Relaxed structures: amorphous Sb57Ge13Te30

A learned potential made each cell by melting and quenching, and DFT then relaxed it at 0 K.

A cell of the glass, with its volume free (Ge13Sb56Te30), relaxed in r2SCAN+rVV10:
99
Lattice="14.8521 0 0 0 14.8521 0 0 0 14.8521" pbc="T T T"
Te 2.484 4.044 0.34
Te 9.139 13.195 0.396
Sb 6.044 9.649 0.462
Sb 14.379 1.027 0.614
Sb 6.087 2.022 0.659
Sb 3.142 0.097 0.807
Te 8.795 5.962 1.013
Te 13.264 5.32 1.086
Sb 11.466 1.252 1.199
Sb 5.636 6.293 1.636
Ge 11.167 9.125 1.781
Ge 2.038 12.675 1.873
Te 5.577 13.706 1.867
Sb 12.645 11.361 2.014
Sb 3.146 7.769 2.08
Sb 0.579 3.088 2.347
Te 8.318 2.052 2.428
Sb 4.478 3.733 2.407
Ge 11.707 3.679 2.437
Te 0.145 9.956 2.409
Te 8.819 9.989 2.644
Sb 5.119 9.611 3.191
Ge 3.985 12.045 3.294
Sb 0.219 13.939 3.413
Sb 9.777 5.25 3.542
Sb 11.82 7.364 3.712
Te 2.163 1.099 3.831
Sb 8.087 14.397 3.845
Sb 14.777 6.566 3.956
Te 2.843 6.129 4.356
Te 13.034 2.708 4.468
Sb 11.623 13.092 4.494
Ge 6.045 4.431 5.013
Sb 9.502 11.214 5.09
Sb 2.081 10.194 5.163
Sb 5.916 0.546 5.477
Te 6.818 7.005 5.628
Ge 0.684 12.467 5.617
Ge 4.564 13.07 5.562
Te 10.162 0.314 5.911
Ge 0.295 8.372 5.872
Sb 10.592 8.575 6.039
Sb 14.446 4.668 6.136
Te 8.201 3.314 6.167
Ge 13.24 12.279 6.521
Te 5.972 11.066 6.569
Sb 13.073 9.67 6.903
Sb 11.784 5.427 6.99
Sb 3.961 7.172 7.092
Te 4.463 4.08 7.218
Te 13.881 0.909 7.377
Sb 2.486 13.085 7.453
Sb 3.574 10.103 7.719
Sb 8.265 5.655 7.755
Te 3.095 0.872 7.966
Te 1.121 6.991 7.97
Sb 6.708 0.742 8.306
Sb 9.574 0.201 8.831
Sb 7.862 9.047 8.811
Sb 13.039 13.357 8.995
Ge 6.15 4.715 9.218
Ge 0.858 1.229 9.258
Sb 12.215 6.997 9.336
Te 9.834 2.903 9.645
Sb 12.701 3.114 9.562
Sb 14.109 9.2 9.596
Sb 8.377 11.823 9.622
Sb 0.8 12.344 9.798
Te 1.346 3.735 9.949
Sb 5.894 13.291 9.916
Te 4.531 6.724 10.045
Te 11.979 10.917 10.491
Sb 10.082 8.457 10.641
Ge 6.213 8.59 10.9
Te 6.237 2.642 11.133
Te 8.954 5.859 11.493
Te 4.499 10.515 11.525
Sb 12.995 5.331 11.593
Sb 0.848 14.627 11.564
Sb 12.797 1.118 11.735
Te 0.442 6.914 12.041
Sb 6.808 14.801 12.243
Sb 2.251 2.41 12.315
Te 8.691 10.994 12.28
Sb 9.658 14.284 12.611
Sb 14.778 10.776 13.022
Sb 7.379 7.687 13.171
Te 3.341 13.393 13.223
Sb 14.449 2.907 13.286
Sb 10.561 2.124 13.407
Sb 7.347 3.843 13.628
Sb 5.218 5.794 13.689
Sb 3.53 9.217 13.892
Sb 11.09 5.627 13.983
Sb 11.49 8.524 13.979
Sb 6.653 12.314 14.077
Te 12.702 12.274 14.155
Sb 14.389 8.274 14.43
Ge 2.066 11.448 14.514

A cell of the glass, with its volume free (Ge13Sb58Te30), relaxed in r2SCAN+rVV10:
101
Lattice="14.9091 0 0 0 14.9091 0 0 0 14.9091" pbc="T T T"
Sb 8.716 1.047 0.086
Sb 13.349 14.813 0.054
Sb 3.855 5.2 0.348
Te 4.506 9.539 0.278
Sb 8.416 10.439 0.273
Sb 1.863 11.991 0.516
Sb 11.517 6.91 0.64
Ge 0.732 3.322 0.733
Sb 6.32 14.294 0.705
Sb 4.765 1.902 0.893
Te 0.68 7.85 1.029
Te 12.391 10.253 0.993
Ge 9.052 7.934 1.091
Te 13.258 2.368 1.51
Sb 0.892 14.486 1.633
Sb 7.387 3.344 2.123
Sb 5.252 7.062 2.282
Ge 9.927 0.16 2.401
Sb 1.057 10.181 2.686
Ge 10.619 11.48 2.679
Sb 1.73 4.803 2.789
Te 12.136 13.724 2.87
Te 3.893 13.449 2.992
Sb 9.909 4.579 3.112
Sb 13.681 5.116 3.237
Te 8.167 8.331 3.525
Sb 4.426 1.263 3.686
Te 8.013 13.725 3.718
Sb 3.635 9.219 3.835
Sb 5.667 4.712 4.048
Te 13.139 7.788 4.078
Ge 7.511 1.502 4.322
Te 10.31 2.019 4.327
Te 1.929 2.389 4.362
Te 1.489 12.756 4.645
Sb 8.165 5.843 5.076
Sb 11.546 11.116 5.301
Te 2.315 7.294 5.412
Te 13.484 3.581 5.558
Ge 0.191 8.863 5.797
Sb 14.193 14.766 5.823
Sb 9.361 12.824 6.339
Sb 5.922 8.671 6.433
Ge 3.017 11.254 6.42
Sb 5.154 13.008 6.395
Sb 11.82 6.549 6.479
Sb 14.037 11.99 6.594
Sb 10.235 8.927 6.657
Ge 7.355 1.214 6.878
Te 11.65 0.284 7.304
Te 8.671 3.505 7.271
Sb 0.616 4.711 7.256
Sb 7.116 11.159 7.364
Sb 4.774 1.816 7.502
Sb 4.751 4.664 7.499
Sb 14.242 7.225 7.893
Sb 7.94 7.254 7.962
Te 0.901 0.192 8.146
Ge 1.971 12.681 8.275
Sb 11.429 3.106 8.443
Sb 3.942 8.993 8.499
Sb 4.382 13.376 9.158
Te 10.247 12.059 9.287
Sb 12.735 13.497 9.33
Sb 6.823 5.047 9.421
Sb 10.962 9.291 9.413
Te 10.843 5.859 9.455
Te 7.799 14.547 9.482
Te 14.39 3.423 9.59
Sb 2.877 5.42 9.609
Te 14.129 10.15 10.159
Sb 5.426 10.84 10.202
Sb 5.369 1.033 10.275
Te 8.344 8.761 10.38
Ge 1.332 11.623 10.375
Sb 13.346 5.832 10.784
Te 10.367 2.238 10.943
Sb 5.032 6.921 10.863
Te 2.968 3.225 11.416
Ge 11.767 0.058 11.523
Sb 7.966 12.825 11.789
Sb 2.081 8.138 11.933
Te 0.973 13.646 12.039
Sb 3.185 10.768 12.118
Sb 14.081 1.157 12.404
Sb 8.75 5.3 12.647
Te 6.887 2.982 12.738
Ge 4.849 4.706 12.674
Sb 12.629 3.769 12.78
Sb 14.389 9.103 12.812
Te 10.939 7.73 12.912
Te 5.52 13.683 12.989
Sb 6.594 8.916 13.35
Sb 10.139 13.857 13.507
Sb 10.767 10.631 13.561
Te 0.08 5.069 13.754
Sb 14.355 11.857 13.854
Ge 2.826 7.562 14.444
Sb 2.155 1.266 14.585
Sb 10.518 4.268 14.719
Sb 7.173 6.447 14.766

A cell of the glass, with its volume free (Ge13Sb56Te30), relaxed in r2SCAN+rVV10:
99
Lattice="14.6786 0 0 0 14.6786 0 0 0 14.6786" pbc="T T T"
Sb 2.042 13.12 0.155
Sb 13.968 13.956 0.27
Te 6.535 7.387 0.351
Te 9.71 9.882 0.501
Ge 2.704 1.062 0.7
Ge 7.698 13.525 0.802
Sb 2.621 4.603 0.902
Ge 6.894 4.747 0.88
Sb 11.981 6.945 0.865
Sb 10.99 1.18 1.726
Te 6.129 11.663 1.911
Sb 8.127 1.406 1.973
Sb 0.766 9.62 2.105
Te 10.53 13.099 2.098
Te 3.545 8.895 2.215
Te 9.241 4.572 2.27
Sb 12.133 9.524 2.3
Te 4.69 0.554 2.412
Te 0.743 1.885 2.37
Sb 0.867 6.507 2.431
Sb 7.821 9.465 2.593
Sb 13.106 5.008 2.679
Sb 13.395 12.667 2.832
Te 5.047 5.161 2.874
Te 1.583 12.225 3.243
Sb 4.207 2.705 4.133
Sb 10.128 7.532 4.187
Te 7.597 0.022 4.433
Sb 14.126 0.321 4.408
Te 11.747 1.789 4.426
Ge 13.72 8.846 4.593
Ge 3.463 9.793 4.65
Ge 8.77 10.958 4.76
Sb 2.344 6.259 4.913
Sb 8.293 5.331 5.026
Sb 4.479 12.252 5.116
Sb 12.571 6.413 5.186
Te 5.727 8.422 5.28
Sb 9.902 13.3 5.457
Sb 6.554 2.463 5.883
Te 0.571 4.272 5.887
Ge 6.607 10.851 5.891
Te 12.347 10.514 6.234
Sb 2.623 0.75 6.303
Sb 1.414 8.713 6.255
Sb 9.829 9.179 6.503
Sb 10.614 4.33 6.555
Te 4.552 4.666 7.122
Sb 5.287 0.224 7.391
Sb 0.755 11.966 7.363
Ge 2.374 3.148 7.475
Te 9.557 1.88 7.764
Sb 3.612 11.768 7.838
Sb 13.238 0.511 7.921
Te 7.361 6.568 7.916
Sb 8.548 13.465 8.126
Te 14.14 7.076 8.27
Sb 3.677 8.872 8.279
Te 6.996 11.05 8.469
Sb 1.251 14.505 8.666
Sb 13.294 3.305 8.849
Sb 9.909 5.873 8.926
Sb 12.612 9.316 8.991
Sb 6.2 4.307 9.497
Te 10.554 11.998 9.541
Ge 0.065 10.783 9.649
Te 4.867 1.461 9.884
Ge 8.986 3.432 9.948
Sb 1.262 2.997 10.005
Sb 1.973 5.874 10.133
Sb 12.252 14.08 10.406
Sb 2.011 9.303 10.663
Sb 7.614 0.961 10.992
Sb 5.656 8.475 10.964
Sb 12.342 5.878 11.12
Sb 3.705 11.628 11.079
Sb 11.743 2.479 11.317
Te 8.4 8.699 11.343
Ge 14.227 12.458 11.372
Sb 6.873 12.86 11.738
Sb 4.445 5.631 11.798
Sb 1.842 13.765 11.953
Te 11.965 8.618 12.056
Sb 14.388 1.591 12.474
Sb 0.269 5.887 12.459
Te 8.564 4.739 12.56
Te 3.947 3.047 13.068
Te 5.033 10.184 13.168
Te 9.765 0.815 13.261
Sb 9.274 12.652 13.437
Sb 6.807 2.235 13.49
Sb 11.399 4.458 13.459
Sb 13.101 11.509 13.616
Ge 8.869 7.503 13.713
Ge 13.864 7.943 13.825
Te 5.534 14.208 13.844
Sb 0.893 10.04 13.896
Te 2.929 6.924 14.031
Sb 14.484 3.742 14.335

A cell of the glass, with its volume free (Ge13Sb58Te30), relaxed in r2SCAN+rVV10:
101
Lattice="14.8586 0 0 0 14.8586 0 0 0 14.8586" pbc="T T T"
Sb 5.95 1.804 0.35
Te 4.09 3.979 0.538
Sb 11.56 8.511 0.481
Te 8.421 12.712 0.679
Sb 12.04 0.833 0.784
Ge 4.659 10.605 0.933
Ge 10.854 6.017 1.028
Sb 9.17 0.555 1.213
Te 12.735 4.223 1.227
Sb 0.498 6.186 1.248
Sb 1.928 10.713 1.347
Sb 2.001 0.259 1.45
Sb 13.25 13.036 1.523
Sb 5.043 7.981 1.755
Sb 5.632 12.881 2.053
Sb 7.783 3.974 2.309
Te 10.906 10.336 2.72
Sb 9.04 6.486 2.994
Te 2.552 7.59 2.952
Sb 13.761 10.147 2.969
Te 2.929 12.462 3.346
Te 14.849 14.321 3.562
Te 1.37 3.405 3.656
Sb 4.762 1.449 3.939
Sb 12.514 1.158 3.957
Sb 9.733 2.68 4.02
Te 10.594 13.044 3.965
Te 13.718 7.488 4.098
Sb 13.482 3.964 4.176
Sb 5.587 4.213 4.158
Te 7.112 10.538 4.399
Sb 6.188 7.861 4.477
Sb 7.102 14.78 4.733
Te 10.396 5.251 5.156
Sb 14.44 11.192 5.723
Sb 2.502 4.728 5.889
Sb 3.691 7.943 5.995
Te 10.367 8.888 6.221
Sb 3.95 11.001 6.2
Sb 8.553 1.731 6.432
Sb 11.827 12.489 6.394
Ge 3.939 1.047 6.512
Ge 6.763 3.692 6.521
Sb 13.518 8.585 6.688
Te 1.366 0.534 6.806
Sb 5.366 13.655 6.807
Te 12.481 0.382 6.855
Ge 0.522 6.316 7.048
Ge 7.923 10.019 6.954
Te 13.609 4.184 7.314
Ge 1.129 3.039 7.469
Sb 7.688 6.015 7.49
Te 8.68 12.507 7.748
Sb 1.745 11.973 7.969
Sb 4.718 3.094 8.184
Te 4.995 6.683 8.246
Sb 5.21 10.197 8.742
Ge 10.474 8.517 8.805
Sb 2.44 9.442 9.153
Te 12.244 10.355 9.516
Te 1.543 6.101 9.567
Te 11.722 6.419 9.705
Sb 5.932 12.903 9.704
Sb 10.285 3.481 9.756
Ge 10.413 12.239 9.764
Te 9.053 0.84 9.888
Te 8.083 8.851 9.879
Sb 1.863 3.262 10.035
Sb 11.751 14.556 9.983
Te 7.814 4.796 10.076
Sb 5.719 1.247 10.308
Te 14.434 13.008 10.394
Sb 13.99 2.42 10.568
Te 3.249 12.996 10.653
Sb 3.298 0.751 11.709
Sb 14.76 7.74 11.954
Sb 1.973 9.763 11.998
Ge 9.598 11.694 12
Sb 5.551 6.638 12.071
Ge 9.27 9.275 12.168
Sb 11.371 7.607 12.365
Sb 14.779 0.384 12.53
Ge 10.835 3.191 12.47
Te 13.321 4.345 12.481
Sb 14.002 11.224 12.543
Sb 6.816 2.794 12.592
Sb 4.145 4.167 12.578
Sb 7.475 13.14 12.746
Ge 11.984 14.771 12.848
Sb 9.158 0.769 12.967
Te 5.618 10.418 13.286
Sb 1.494 5.775 13.39
Sb 9.708 5.502 13.456
Sb 3.498 7.925 13.617
Sb 11.585 12.258 13.666
Sb 7.105 6.351 14.492
Sb 7.903 9.139 14.461
Te 4.478 14.29 14.5
Sb 0.711 12.909 14.608
Te 0.451 2.066 14.817
Sb 14.389 8.619 14.856

A cell of the glass, with its volume free (Ge13Sb56Te30), relaxed in r2SCAN+rVV10:
99
Lattice="14.7796 0 0 0 14.7796 0 0 0 14.7796" pbc="T T T"
Te 14.385 2.512 0.109
Sb 7.561 14.449 0.058
Sb 6.783 11.624 0.296
Sb 10.606 11.959 0.415
Te 14.219 6.634 0.599
Sb 13.388 12.807 0.65
Sb 2.907 6.361 0.751
Sb 10.923 9.141 0.995
Sb 6.919 7.263 1.072
Sb 11.539 2.153 1.458
Sb 0.52 0.405 1.756
Sb 5.413 0.434 1.844
Sb 5.289 5.182 2.314
Te 1.672 9.683 2.253
Te 9.155 0.433 2.444
Ge 1.857 4.025 2.427
Sb 7.121 2.705 2.535
Sb 5.073 12.018 2.606
Sb 14.563 7.733 3.145
Ge 12.545 9.47 3.072
Ge 13.554 11.727 3.087
Sb 5.235 9.216 3.342
Te 14.071 3.899 3.359
Te 2.623 1.618 3.457
Sb 13.216 1.043 3.765
Te 10.324 5.55 3.825
Te 8.084 9.494 3.808
Sb 1.276 11.938 4.067
Te 2.259 5.805 4.476
Sb 7.159 12.804 4.52
Te 11.785 13.106 4.47
Sb 5.624 6.383 4.929
Sb 9.636 2.849 5.119
Te 5.374 0.056 5.433
Ge 12.447 6.399 5.45
Sb 8.488 7.132 5.445
Te 11.567 8.96 5.478
Te 3.918 10.217 5.624
Ge 0.081 4.78 5.779
Sb 0.593 14.688 6.021
Sb 12.265 2.857 6.347
Te 5.789 3.903 6.437
Te 9.272 14.662 6.489
Sb 6.776 10.851 6.669
Sb 1.775 2.503 6.751
Te 0.59 8.334 6.811
Sb 0.635 11.178 6.83
Sb 12.573 11.806 6.934
Sb 8.683 4.509 7.318
Ge 3.268 7.94 7.553
Sb 9.527 11.522 7.846
Sb 6.693 0.167 7.937
Te 11.592 5.306 7.857
Sb 2.759 13.542 7.91
Sb 11.24 1.007 8.3
Sb 13.646 14.172 8.295
Te 6.395 7.566 8.367
Sb 3.737 1.416 8.73
Ge 5.191 5.198 8.702
Sb 2.59 5.393 8.851
Sb 5.687 12.327 8.952
Te 0.094 2.599 9.11
Sb 9.793 8.899 9.063
Sb 14.366 7.143 9.361
Sb 8.304 2.503 9.474
Te 2.961 9.757 9.643
Te 12.538 9.365 9.712
Ge 8.115 12.041 10.037
Ge 5.598 9.336 10.326
Sb 9.279 5.831 10.464
Sb 12.127 3.006 10.702
Sb 5.911 3.604 10.74
Sb 2.174 13.398 10.796
Sb 11.554 13.457 10.835
Sb 1.946 1.53 11.008
Te 8.82 14.239 11.242
Ge 3.006 6.314 11.355
Te 14.629 11.94 11.426
Sb 1.25 8.35 11.459
Sb 8.692 9.92 11.632
Ge 7.019 5.805 11.856
Ge 5.162 7.445 11.899
Sb 9.604 3.334 11.957
Te 13.407 5.313 11.961
Te 5.362 0.079 12.351
Sb 13.133 0.753 12.38
Sb 11.14 6.939 12.458
Sb 11.207 11.096 12.528
Sb 4.708 12.124 13.019
Te 2.715 4.607 13.327
Sb 13.157 8.881 13.895
Te 10.882 0.572 14.018
Ge 7.766 5.418 14.164
Sb 0.474 10.956 14.189
Sb 4.712 8.409 14.345
Sb 3.77 1.22 14.429
Te 6.909 2.978 14.495
Te 10.348 5.292 14.624
Te 2.614 13.312 14.645

A cell of the glass, with its volume free (Ge13Sb58Te30), relaxed in r2SCAN+rVV10:
101
Lattice="14.8985 0 0 0 14.8985 0 0 0 14.8985" pbc="T T T"
Sb 9.445 1.646 0.133
Te 3.865 14.26 0.217
Sb 6.602 0.959 0.313
Sb 0.334 4.916 0.405
Te 9.841 12.386 0.44
Sb 14.349 8.123 0.467
Sb 12.627 10.519 0.624
Te 7.255 8.743 0.901
Sb 2.069 12.074 1.04
Sb 4.473 8.418 1.06
Sb 12.625 4.073 1.231
Ge 5.708 12.606 1.312
Ge 13.567 0.016 1.73
Sb 5.507 3.241 1.688
Sb 2.944 1.869 1.89
Sb 10.938 14.44 2.129
Te 10.822 8.933 2.215
Sb 9.361 3.423 2.479
Ge 13.321 2.204 2.949
Te 1.739 4.533 2.978
Sb 9.084 11.183 2.997
Ge 13.344 11.525 3
Sb 7.338 13.963 2.957
Sb 0.387 13.38 3.126
Sb 4.93 10.807 3.266
Te 5.027 6.463 3.369
Sb 9.036 6.52 3.636
Te 2.179 10.299 3.651
Sb 13.553 6.932 3.849
Sb 7.073 2.299 3.913
Sb 11.015 1.954 4.331
Sb 11.259 12.627 4.328
Sb 0.591 2.379 4.56
Te 3.701 14.886 4.577
Te 14.029 9.613 4.714
Ge 11.267 6.467 5.142
Sb 5.327 8.466 5.221
Sb 5.68 12.95 5.159
Sb 7.241 4.878 5.264
Te 8.19 8.734 5.303
Ge 11.236 4.132 5.918
Te 13.938 14.42 5.924
Ge 0.025 6.404 6.224
Te 2.127 8.027 6.23
Te 3.806 3.792 6.332
Sb 9.329 14.447 6.309
Te 8.525 11.765 6.802
Sb 2.177 0.332 6.929
Sb 11.773 10.454 6.926
Sb 0.553 3.899 7.034
Sb 8.987 3.885 7.302
Ge 11.298 7.708 7.333
Sb 1.44 12.438 7.269
Sb 5.632 6.499 7.497
Te 4.016 11.292 7.895
Sb 11.788 14.877 7.879
Te 12.727 3.825 8.037
Sb 14.341 9.967 8.236
Sb 13.665 7.141 8.519
Sb 7.648 0.4 8.62
Ge 4.326 3.049 8.737
Sb 3.002 6.964 8.672
Sb 7.441 8.412 8.666
Sb 9.507 6.377 8.845
Ge 11.548 12.406 8.865
Te 4.236 0.401 9.106
Sb 7.215 12.517 9.407
Te 6.518 4.311 9.489
Ge 0.434 13.224 9.725
Sb 14.802 0.975 10.046
Te 3.562 9.43 9.957
Sb 9.945 0.995 10.246
Ge 9.678 12.204 10.441
Sb 13.433 11.51 10.507
Te 2.72 3.881 10.663
Te 10.488 9.677 10.909
Sb 9.941 3.761 11.034
Te 6.553 8.192 11.414
Sb 2.468 1.058 11.515
Sb 12.724 6.812 11.736
Te 2.17 12.678 11.658
Sb 12.821 0.393 12.135
Te 14.234 4.471 12.088
Te 6.676 13.735 12.209
Sb 5.184 5.104 12.313
Sb 8.934 6.949 12.277
Te 2.237 7.17 12.283
Te 5.996 2.262 12.507
Sb 9.473 14.086 12.476
Sb 14.823 8.73 12.586
Sb 12.017 3.023 13.142
Ge 8.365 3.299 13.193
Te 4.078 10.333 13.732
Sb 0.181 12.304 13.713
Sb 10.076 9.14 13.771
Sb 6.749 11.145 14.118
Sb 14.774 0.231 14.248
Te 2.161 2.888 14.179
Te 7.514 5.544 14.357
Sb 11.845 6.897 14.536
Sb 3.394 6.004 14.607
